Relaxed structures: Pm-3m VRh3(110) on Pnma Ca3SiO(001)

3 cells of VRh3(110) on 1 of Ca3SiO(001), with [1-11] along [100]; the film is strained by +1.6% and +1.5% in the plane and −0.7% along its normal. The learned potential PET-MAD placed the film on the substrate, for up to three pairs of terminations. DFT then relaxed up to 6 Å on each side of the interface, with the rest of the substrate held and the rest of the film rigid, and the same atoms of each slab alone.

The interface (42 Ca, 14 O, 45 Rh, 14 Si and 15 V atoms), relaxed in r2SCAN+rVV10:
130
Lattice="6.6321 0 0 0 9.3745 0 0 0 50.4" pbc="T T F"
Ca 5.651 0.018 7.681
Ca 1.009 4.676 7.694
Ca 3.315 7.035 8.759
O 3.633 9.357 8.85
Ca 3.313 2.338 8.916
O 3.01 4.701 8.859
Si 0.01 2.345 9.08
Si 0.014 7.04 9.121
Ca 5.03 4.746 10.378
Ca 1.641 9.314 10.431
Ca 4.912 9.264 10.721
Ca 1.762 4.786 10.762
Ca 0.006 2.345 12.087
Si 3.304 2.343 12.227
Si 3.326 7.037 12.232
O 0.01 0.011 12.266
O 6.614 4.675 12.263
Ca 0.006 7.029 12.4
Ca 4.93 0.155 13.845
Ca 4.93 4.532 13.845
Ca 1.614 0.155 13.932
Ca 1.614 4.532 13.932
Ca 3.313 7.031 15.334
Si 6.616 2.344 15.549
O 3.316 0 15.551
O 3.316 4.687 15.551
Si 0.016 7.031 15.554
Ca 3.319 2.344 15.769
Ca 5.019 4.842 17.171
Ca 5.019 9.219 17.171
Ca 1.702 4.842 17.258
Ca 1.702 9.219 17.258
Ca 0.003 2.344 18.66
O 0 0 18.878
Si 3.3 2.344 18.88
O 0 4.687 18.878
Si 3.333 7.031 18.875
Ca 6.629 7.031 19.095
Ca 4.93 0.155 20.497
Ca 4.93 4.532 20.497
Ca 1.614 0.155 20.584
Ca 1.614 4.532 20.584
Ca 3.313 7.031 21.986
O 3.316 0 22.203
Si 6.616 2.344 22.201
O 3.316 4.687 22.203
Si 0.016 7.031 22.206
Ca 3.319 2.344 22.421
Ca 5.019 4.842 23.823
Ca 5.019 9.219 23.823
Ca 1.702 4.842 23.91
Ca 1.702 9.219 23.91
Ca 6.631 2.344 25.415
Si 3.315 2.337 25.516
O 0.006 4.712 25.51
Si 3.333 7.038 25.523
O 0.008 9.348 25.509
Ca -0.001 7.029 25.675
Ca 4.782 4.638 26.936
Ca 1.83 0.054 26.974
Ca 5.046 0.004 27.429
Ca 1.57 4.674 27.476
Si 6.624 2.34 28.648
O 3.525 4.696 28.768
Si 0.001 7.037 28.793
O 3.113 9.368 28.777
Ca 3.334 2.342 28.929
Ca 3.317 7.033 29.007
Ca 5.645 4.698 29.926
Ca 0.976 9.373 29.946
Rh 5.384 2.159 30.889
Rh 1.271 2.552 30.857
Rh 1.147 6.35 30.981
Rh 5.479 7.704 30.983
Rh 3.467 0.053 31.061
Rh 3.166 4.638 31.062
V 3.311 7.032 32.268
V 5.512 0.567 32.463
Rh 3.313 2.343 32.477
V 1.101 4.109 32.463
Rh 5.473 5.501 32.495
Rh 1.15 8.55 32.5
Rh 1.075 1.566 33.608
Rh 5.545 3.116 33.616
Rh 3.306 4.687 33.662
Rh 1.105 6.257 33.702
Rh 5.515 7.793 33.702
Rh 3.314 9.371 33.663
Rh 5.523 0.779 35.011
V 3.309 2.342 34.975
Rh 1.1 3.901 35.011
V 5.536 5.419 34.982
Rh 3.31 7.028 35.013
V 1.084 8.636 34.984
Rh 1.1 1.559 36.312
Rh 5.521 3.122 36.312
Rh 3.31 4.684 36.312
Rh 1.1 6.246 36.312
Rh 5.521 7.809 36.312
Rh 3.31 9.371 36.312
V 5.521 0.778 37.635
Rh 3.31 2.34 37.635
V 1.1 3.903 37.635
Rh 5.521 5.465 37.635
V 3.31 7.028 37.635
Rh 1.1 8.59 37.635
Rh 3.303 0.001 38.958
Rh 1.106 1.555 38.958
Rh 5.514 3.126 38.958
Rh 3.316 4.68 38.958
Rh 1.093 6.251 38.958
Rh 5.527 7.805 38.958
Rh 5.519 0.778 40.251
V 3.307 2.341 40.278
Rh 1.098 3.903 40.251
V 5.517 5.466 40.278
Rh 3.309 7.028 40.251
V 1.096 8.591 40.278
Rh 1.078 1.573 41.663
Rh 5.535 3.11 41.665
Rh 3.289 4.698 41.663
Rh 1.114 6.234 41.665
Rh 5.5 7.822 41.663
Rh 3.324 9.359 41.665
V 5.521 0.778 42.632
V 1.1 3.903 42.632
V 3.31 7.028 42.632
Rh 3.307 2.339 42.769
Rh 5.518 5.464 42.769
Rh 1.097 8.589 42.769

The strained slab of Pm-3m VRh3(110) alone (45 Rh and 15 V atoms), relaxed in r2SCAN+rVV10:
60
Lattice="6.6321 0 0 0 9.3745 0 0 0 25.6" pbc="T T F"
Rh 1.049 1.594 6.982
Rh 5.573 3.086 6.982
Rh 3.26 4.719 6.982
Rh 1.152 6.21 6.982
Rh 5.471 7.844 6.982
Rh 3.362 9.335 6.982
V 5.523 0.778 8.134
V 1.101 3.903 8.134
V 3.312 7.028 8.134
Rh 3.311 2.34 8.258
Rh 5.522 5.465 8.258
Rh 1.101 8.589 8.258
Rh 3.309 0.001 9.54
Rh 1.103 1.553 9.54
Rh 5.52 3.126 9.54
Rh 3.313 4.678 9.54
Rh 1.099 6.251 9.54
Rh 5.524 7.803 9.54
V 3.312 2.34 10.817
V 5.523 5.465 10.817
V 1.101 8.59 10.817
Rh 5.522 0.777 10.854
Rh 1.101 3.902 10.854
Rh 3.312 7.027 10.854
Rh 1.101 1.559 12.154
Rh 5.522 3.121 12.154
Rh 3.312 4.684 12.154
Rh 1.101 6.246 12.154
Rh 5.522 7.808 12.154
Rh 3.312 9.371 12.154
V 5.522 0.778 13.477
Rh 3.312 2.34 13.477
V 1.101 3.902 13.477
Rh 5.522 5.465 13.477
V 3.312 7.027 13.477
Rh 1.101 8.59 13.477
Rh 3.304 0.001 14.801
Rh 1.107 1.555 14.801
Rh 5.515 3.126 14.801
Rh 3.318 4.68 14.801
Rh 1.094 6.251 14.801
Rh 5.528 7.805 14.801
Rh 5.521 0.778 16.093
V 3.308 2.341 16.12
Rh 1.099 3.902 16.093
V 5.518 5.466 16.12
Rh 3.31 7.027 16.093
V 1.097 8.591 16.12
Rh 1.079 1.573 17.505
Rh 5.536 3.109 17.507
Rh 3.29 4.697 17.505
Rh 1.115 6.234 17.507
Rh 5.501 7.822 17.505
Rh 3.326 9.359 17.507
V 5.522 0.778 18.474
V 1.101 3.902 18.474
V 3.312 7.027 18.474
Rh 3.308 2.339 18.611
Rh 5.519 5.464 18.611
Rh 1.098 8.588 18.611

The interface (42 Ca, 14 O, 45 Rh, 14 Si and 15 V atoms), relaxed in r2SCAN+rVV10:
130
Lattice="6.6321 0 0 0 9.3745 0 0 0 50.4" pbc="T T F"
Ca 1.152 0.004 7.201
Ca 1.152 4.689 7.199
Ca 3.467 7.03 8.269
Ca 3.38 2.344 8.45
O 3.128 4.707 8.396
O 3.129 9.352 8.397
Si 0.096 2.345 8.57
Si 0.126 7.03 8.636
Ca 5.114 4.732 9.856
Ca 5.112 9.329 9.857
Ca 1.83 4.803 10.287
Ca 1.83 9.254 10.287
Ca 6.631 2.343 11.587
Si 3.334 2.347 11.741
Si 3.387 7.031 11.743
O 0.003 0.012 11.76
O 0.004 4.675 11.76
Ca 6.562 7.031 11.891
Ca 4.93 0.155 13.345
Ca 4.93 4.532 13.345
Ca 1.614 0.155 13.433
Ca 1.614 4.532 13.433
Ca 3.313 7.031 14.835
Si 6.616 2.344 15.049
O 3.316 0 15.052
O 3.316 4.687 15.052
Si 0.016 7.031 15.055
Ca 3.319 2.344 15.27
Ca 5.019 4.842 16.672
Ca 5.019 9.219 16.672
Ca 1.702 4.842 16.759
Ca 1.702 9.219 16.759
Ca 0.003 2.344 18.161
O 0 0 18.378
Si 3.3 2.344 18.381
O 0 4.687 18.378
Si 3.333 7.031 18.375
Ca 6.629 7.031 18.596
Ca 4.93 0.155 19.997
Ca 4.93 4.532 19.997
Ca 1.614 0.155 20.085
Ca 1.614 4.532 20.085
Ca 3.313 7.031 21.487
O 3.316 0 21.704
Si 6.616 2.344 21.701
O 3.316 4.687 21.704
Si 0.016 7.031 21.707
Ca 3.319 2.344 21.922
Ca 5.019 4.842 23.323
Ca 5.019 9.219 23.323
Ca 1.702 4.842 23.411
Ca 1.702 9.219 23.411
Ca 0.029 2.329 24.893
Si 3.25 2.326 25.009
O 6.625 4.69 24.994
Si 3.304 7.034 24.977
O 6.618 9.344 25.016
Ca 0.031 7.022 25.139
Ca 4.76 0.024 26.506
Ca 4.77 4.659 26.477
Ca 1.52 0.009 26.923
Ca 1.514 4.626 26.902
Si 6.497 2.309 28.09
Si 6.553 6.926 28.143
O 3.395 4.677 28.208
O 3.404 9.372 28.299
Ca 3.177 2.404 28.581
Ca 3.109 6.955 28.606
Ca 5.094 4.653 29.748
Ca 5.377 9.173 29.686
Rh 2.545 0.239 30.295
Rh 0.409 2.556 30.311
Rh 0.675 7.028 30.385
Rh 2.72 3.36 31.647
V 0.744 5.004 31.716
Rh 0.491 0.319 31.82
V 5.001 1.955 31.84
Rh 4.934 6.609 31.776
V 2.803 7.977 31.784
Rh 2.781 1.06 32.904
Rh 4.967 4.178 32.852
Rh 2.75 5.687 32.898
Rh 0.538 2.638 33.002
Rh 0.5 7.371 33.022
Rh 4.946 8.928 32.967
V 2.757 3.382 34.23
V 0.55 0.292 34.296
Rh 4.955 1.873 34.304
Rh 0.518 4.989 34.272
V 4.986 6.583 34.318
Rh 2.742 8.088 34.313
Rh 2.75 1.079 35.588
Rh 0.533 2.66 35.636
Rh 4.962 4.214 35.583
Rh 2.74 5.753 35.606
Rh 0.533 7.304 35.622
Rh 4.953 8.887 35.62
Rh 0.54 0.296 36.925
V 4.962 1.858 36.925
Rh 2.751 3.421 36.925
V 0.54 4.983 36.925
Rh 4.962 6.545 36.925
V 2.751 8.108 36.925
Rh 2.755 1.073 38.215
Rh 0.544 2.635 38.248
Rh 4.965 4.197 38.215
Rh 2.755 5.76 38.248
Rh 0.544 7.322 38.215
Rh 4.965 8.885 38.248
Rh 4.959 1.857 39.514
Rh 0.538 4.982 39.514
Rh 2.749 8.107 39.514
V 0.526 0.307 39.608
V 2.736 3.432 39.608
V 4.947 6.557 39.608
Rh 2.701 1.108 40.818
Rh 4.911 4.233 40.818
Rh 0.49 7.357 40.818
Rh 0.533 2.639 40.939
Rh 2.744 5.764 40.939
Rh 4.955 8.889 40.939
V 4.976 1.847 42.01
V 0.554 4.972 42.01
V 2.765 8.097 42.01
Rh 0.594 0.254 42.144
Rh 2.805 3.379 42.144
Rh 5.015 6.504 42.144
Rh 3.396 0.621 43.257
Rh 5.606 3.746 43.257
Rh 1.185 6.871 43.257

The strained slab of Pm-3m VRh3(110) alone (45 Rh and 15 V atoms), relaxed in r2SCAN+rVV10:
60
Lattice="6.6321 0 0 0 9.3745 0 0 0 25.92" pbc="T T F"
Rh 3.307 0.673 6.621
Rh 6.608 2.969 6.621
Rh 1.81 6.396 6.672
Rh 0.609 0.317 7.746
Rh 2.652 3.353 7.739
Rh 4.926 6.502 7.799
V 4.949 1.825 7.869
V 0.508 4.891 7.888
V 2.756 8.125 7.889
Rh 4.939 4.105 8.915
Rh 4.958 8.909 8.924
Rh 2.772 5.667 9.042
Rh 0.513 7.323 8.97
Rh 2.72 1.089 9.099
Rh 0.546 2.572 9.108
V 0.536 0.25 10.304
V 2.717 3.397 10.311
V 4.944 6.516 10.295
Rh 2.742 8.064 10.346
Rh 4.946 1.822 10.389
Rh 0.506 4.967 10.352
Rh 4.941 4.185 11.637
Rh 0.521 7.295 11.645
Rh 2.738 1.02 11.685
Rh 0.519 2.623 11.701
Rh 2.731 5.738 11.677
Rh 4.947 8.837 11.655
Rh 0.52 0.264 12.982
V 4.942 1.826 12.982
Rh 2.731 3.389 12.982
V 0.52 4.951 12.982
Rh 4.942 6.513 12.982
V 2.731 8.076 12.982
Rh 2.735 1.04 14.272
Rh 0.524 2.603 14.305
Rh 4.945 4.165 14.272
Rh 2.735 5.728 14.305
Rh 0.524 7.29 14.272
Rh 4.946 8.853 14.305
Rh 4.939 1.825 15.57
Rh 0.518 4.95 15.57
Rh 2.729 8.075 15.57
V 0.506 0.275 15.665
V 2.717 3.4 15.665
V 4.927 6.525 15.665
Rh 2.681 1.076 16.875
Rh 4.891 4.2 16.875
Rh 0.47 7.325 16.875
Rh 0.514 2.607 16.996
Rh 2.724 5.732 16.996
Rh 4.935 8.857 16.996
V 4.956 1.815 18.067
V 0.534 4.94 18.067
V 2.745 8.065 18.067
Rh 0.574 0.222 18.201
Rh 2.785 3.347 18.201
Rh 4.995 6.472 18.201
Rh 3.376 0.589 19.313
Rh 5.586 3.714 19.313
Rh 1.165 6.839 19.313

The interface (42 Ca, 14 O, 45 Rh, 14 Si and 15 V atoms), relaxed in r2SCAN+rVV10:
130
Lattice="6.6321 0 0 0 9.3745 0 0 0 50.4" pbc="T T F"
Ca 5.509 0.002 7.181
Ca 5.507 4.69 7.18
Ca 3.151 7.032 8.228
Ca 3.257 2.344 8.42
O 3.513 4.712 8.371
O 3.512 9.352 8.372
Si 6.549 2.344 8.564
Si 6.537 7.031 8.621
Ca 1.56 4.731 9.894
Ca 1.562 9.33 9.896
Ca 4.836 4.816 10.236
Ca 4.836 9.242 10.236
Ca 0.013 2.344 11.578
Si 3.271 2.345 11.731
Si 3.259 7.034 11.741
O 6.618 0.011 11.758
O 6.618 4.675 11.758
Ca 0.081 7.031 11.889
Ca 4.93 0.155 13.342
Ca 4.93 4.532 13.342
Ca 1.614 0.155 13.43
Ca 1.614 4.532 13.43
Ca 3.313 7.031 14.831
O 3.316 0 15.049
Si 6.616 2.344 15.046
O 3.316 4.687 15.049
Si 0.016 7.031 15.052
Ca 3.319 2.344 15.266
Ca 5.019 4.842 16.668
Ca 5.019 9.219 16.668
Ca 1.702 4.842 16.756
Ca 1.702 9.219 16.756
Ca 0.003 2.344 18.157
O 0 0 18.375
Si 3.3 2.344 18.378
O 0 4.687 18.375
Si 3.333 7.031 18.372
Ca 6.629 7.031 18.592
Ca 4.93 0.155 19.994
Ca 4.93 4.532 19.994
Ca 1.614 0.155 20.082
Ca 1.614 4.532 20.082
Ca 3.313 7.031 21.483
O 3.316 0 21.701
Si 6.616 2.344 21.698
O 3.316 4.687 21.701
Si 0.016 7.031 21.704
Ca 3.319 2.344 21.918
Ca 5.019 4.842 23.32
Ca 5.019 9.219 23.32
Ca 1.702 4.842 23.408
Ca 1.702 9.219 23.408
Ca 6.596 2.33 24.891
Si 3.376 2.328 25.011
O 0.019 4.692 24.989
Si 3.363 7.034 24.989
O 0.029 9.345 25.015
Ca 6.595 7.025 25.139
Ca 1.853 0.033 26.544
Ca 1.828 4.657 26.521
Ca 5.085 0.009 26.894
Ca 5.078 4.636 26.853
Si 0.115 2.315 28.097
O 3.23 4.68 28.221
Si 0.064 6.92 28.151
O 3.223 0.001 28.316
Ca 3.472 2.414 28.601
Ca 3.526 6.956 28.629
Ca 1.238 9.175 29.698
Ca 1.532 4.65 29.769
Rh 4.059 0.252 30.323
Rh 6.219 2.554 30.324
Rh 5.956 7.028 30.399
Rh 3.91 3.354 31.66
V 5.883 5.006 31.734
Rh 6.13 0.314 31.834
Rh 1.696 6.606 31.793
V 3.827 7.972 31.797
V 1.631 1.946 31.854
Rh 3.845 1.062 32.929
Rh 1.662 4.173 32.868
Rh 3.877 5.679 32.916
Rh 6.092 2.633 33.016
Rh 6.124 7.364 33.038
Rh 1.679 8.925 32.981
V 3.872 3.374 34.243
V 6.078 0.29 34.311
Rh 1.669 1.868 34.322
Rh 6.108 4.984 34.289
V 1.64 6.578 34.334
Rh 3.882 8.082 34.328
Rh 3.876 1.075 35.606
Rh 1.665 4.21 35.599
Rh 3.887 5.75 35.624
Rh 6.093 7.3 35.638
Rh 1.672 8.882 35.635
Rh 6.094 2.655 35.651
Rh 6.086 0.291 36.941
V 1.665 1.853 36.941
Rh 3.876 3.416 36.941
V 6.086 4.978 36.941
Rh 1.665 6.541 36.941
V 3.876 8.103 36.941
Rh 3.872 1.068 38.232
Rh 1.661 4.193 38.232
Rh 6.083 7.318 38.232
Rh 6.082 2.631 38.264
Rh 3.872 5.755 38.264
Rh 1.661 8.88 38.264
Rh 1.667 1.853 39.53
Rh 6.089 4.978 39.53
Rh 3.878 8.102 39.53
V 6.101 0.303 39.624
V 3.89 3.428 39.624
V 1.679 6.552 39.624
Rh 3.926 1.103 40.834
Rh 1.715 4.228 40.834
Rh 6.137 7.353 40.834
Rh 6.093 2.635 40.955
Rh 3.883 5.76 40.955
Rh 1.672 8.884 40.955
V 1.651 1.843 42.027
V 6.072 4.968 42.027
V 3.861 8.093 42.027
Rh 6.033 0.25 42.16
Rh 3.822 3.374 42.16
Rh 1.611 6.499 42.16
Rh 3.231 0.617 43.273
Rh 1.02 3.741 43.273
Rh 5.442 6.866 43.273
